Relaxed surfaces of GaZr3N2 (P63/mmc)

Miller indices refer to the conventional cell with roughly a = 3.2 Å, c = 19.5 Å. A slab's termination, or an adsorbate's site, needn't be the most stable one. Unless it was free, the lattice is the bulk crystal's, which may come from another functional.

A (10-10) slab with H added as an adsorbate (16 Ga, 1 H, 32 N and 48 Zr atoms), relaxed in r2SCAN with the first 48 atoms held:
97
Lattice="6.4792 0 0 0 19.4202 0 0 0 29.0279" pbc="T T F"
Ga 0 4.855 6.685
Ga 3.24 4.855 6.685
Zr 1.62 2.527 7.331
Zr 4.859 2.527 7.331
Zr 1.62 7.183 7.331
Zr 4.859 7.183 7.331
N 0 1.222 8.08
N 3.24 1.222 8.08
N 0 8.488 8.08
N 3.24 8.488 8.08
Ga 1.62 4.855 9.059
Ga 4.859 4.855 9.059
Zr 1.62 0.076 9.169
Zr 4.859 0.076 9.169
Zr 1.62 9.634 9.169
Zr 4.859 9.634 9.169
Zr 0 2.659 9.979
Zr 3.24 2.659 9.979
Zr 0 7.051 9.979
Zr 3.24 7.051 9.979
N 0 11.049 9.994
N 3.24 11.049 9.994
N 0 18.081 9.994
N 3.24 18.081 9.994
N 1.62 1.315 10.936
N 4.859 1.315 10.936
N 1.62 8.395 10.936
N 4.859 8.395 10.936
Zr 1.62 12.264 10.913
Zr 4.859 12.264 10.913
Zr 1.62 16.867 10.913
Zr 4.859 16.867 10.913
Ga 0 4.855 11.837
Ga 3.24 4.855 11.837
Ga 0 14.565 11.763
Ga 3.24 14.565 11.763
Zr 0 0.021 11.92
Zr 3.24 0.021 11.92
Zr 0 9.689 11.92
Zr 3.24 9.689 11.92
N 1.62 11.079 12.726
N 4.859 11.079 12.726
N 1.62 18.051 12.726
N 4.859 18.051 12.726
Zr 1.62 2.629 12.765
Zr 4.859 2.629 12.765
Zr 1.62 7.081 12.765
Zr 4.859 7.081 12.765
N 0.001 1.369 13.795
N 3.239 1.37 13.795
N 0.001 8.341 13.795
N 3.239 8.341 13.795
Zr -0.001 12.337 13.766
Zr 3.24 12.337 13.766
Zr 3.24 16.794 13.764
Zr 6.478 16.794 13.765
Zr 1.62 9.727 14.607
Zr 4.859 9.728 14.602
Zr 1.62 19.401 14.609
Zr 4.859 19.403 14.602
Ga 1.62 14.566 14.659
Ga 4.86 14.564 14.657
Ga 1.62 4.854 14.761
Ga 4.86 4.854 14.753
Zr 3.241 2.558 15.609
Zr 6.478 2.558 15.609
Zr 3.241 7.149 15.605
Zr 6.478 7.149 15.605
N 0.006 11.026 15.603
N 3.233 11.026 15.603
N 0.007 18.111 15.592
N 3.232 18.111 15.592
N 1.62 1.346 16.534
N 4.859 1.345 16.533
N 1.62 8.363 16.529
N 4.86 8.362 16.536
Zr 4.859 16.787 16.535
Zr 4.859 12.345 16.552
Zr 1.62 12.392 16.575
Zr 1.619 16.727 16.579
Zr 0.005 9.772 17.345
Zr 3.235 9.772 17.344
Ga 3.349 14.55 17.436
Ga 6.369 14.55 17.436
Zr 0.004 19.361 17.351
Zr 3.234 19.361 17.351
N 1.62 10.898 18.382
N 4.859 10.95 18.436
N 4.858 18.219 18.429
N 1.619 18.216 18.454
Zr 3.254 16.915 19.181
Zr 6.463 16.914 19.181
Zr 0.032 12.186 19.267
Zr 3.207 12.186 19.267
Ga 1.619 14.656 19.487
Ga 4.858 14.544 19.891
H 1.619 12.258 20.599

A (10-10) slab (16 Ga, 32 N and 48 Zr atoms), relaxed in r2SCAN with the first 48 atoms held:
96
Lattice="6.4792 0 0 0 19.4202 0 0 0 29.0279" pbc="T T F"
Ga 0 4.855 6.685
Ga 3.24 4.855 6.685
Zr 1.62 2.527 7.331
Zr 4.859 2.527 7.331
Zr 1.62 7.183 7.331
Zr 4.859 7.183 7.331
N 0 1.222 8.08
N 3.24 1.222 8.08
N 0 8.488 8.08
N 3.24 8.488 8.08
Ga 1.62 4.855 9.059
Ga 4.859 4.855 9.059
Zr 1.62 0.076 9.169
Zr 4.859 0.076 9.169
Zr 1.62 9.634 9.169
Zr 4.859 9.634 9.169
Zr 0 2.659 9.979
Zr 3.24 2.659 9.979
Zr 0 7.051 9.979
Zr 3.24 7.051 9.979
N 0 11.049 9.994
N 3.24 11.049 9.994
N 0 18.081 9.994
N 3.24 18.081 9.994
N 1.62 1.315 10.936
N 4.859 1.315 10.936
N 1.62 8.395 10.936
N 4.859 8.395 10.936
Zr 1.62 12.264 10.913
Zr 4.859 12.264 10.913
Zr 1.62 16.867 10.913
Zr 4.859 16.867 10.913
Ga 0 4.855 11.837
Ga 3.24 4.855 11.837
Ga 0 14.565 11.763
Ga 3.24 14.565 11.763
Zr 0 0.021 11.92
Zr 3.24 0.021 11.92
Zr 0 9.689 11.92
Zr 3.24 9.689 11.92
N 1.62 11.079 12.726
N 4.859 11.079 12.726
N 1.62 18.051 12.726
N 4.859 18.051 12.726
Zr 1.62 2.629 12.765
Zr 4.859 2.629 12.765
Zr 1.62 7.081 12.765
Zr 4.859 7.081 12.765
N 0 1.368 13.799
N 3.24 1.368 13.799
N 0 8.341 13.8
N 3.24 8.341 13.8
Zr 0 12.342 13.761
Zr 3.24 12.342 13.76
Zr 0 16.789 13.762
Zr 3.239 16.789 13.762
Zr 1.62 9.732 14.606
Zr 4.859 9.733 14.608
Zr 1.62 19.398 14.606
Zr 4.859 19.397 14.608
Ga 1.62 14.566 14.697
Ga 4.86 14.565 14.687
Ga 1.62 4.856 14.765
Ga 4.86 4.856 14.767
Zr 0 2.552 15.613
Zr 3.239 2.552 15.613
Zr 0 7.16 15.617
Zr 3.239 7.16 15.617
N 3.241 11.027 15.59
N 6.478 11.027 15.59
N 3.241 18.104 15.59
N 6.477 18.104 15.59
N 1.62 1.34 16.536
N 4.859 1.34 16.535
N 1.62 8.373 16.54
N 4.86 8.373 16.539
Zr 1.62 12.364 16.542
Zr 4.859 12.373 16.545
Zr 1.619 16.768 16.543
Zr 4.859 16.758 16.546
Zr 0.001 9.787 17.359
Zr 3.239 9.787 17.358
Zr 0 19.344 17.359
Zr 3.239 19.345 17.359
Ga 0.011 14.567 17.473
Ga 3.227 14.567 17.474
N 1.62 10.937 18.447
N 4.859 10.938 18.449
N 1.619 18.198 18.449
N 4.858 18.196 18.448
Zr 0.002 12.24 19.194
Zr 3.237 12.24 19.194
Zr 0.001 16.895 19.196
Zr 3.237 16.895 19.196
Ga 4.858 14.568 19.845
Ga 1.619 14.568 19.866
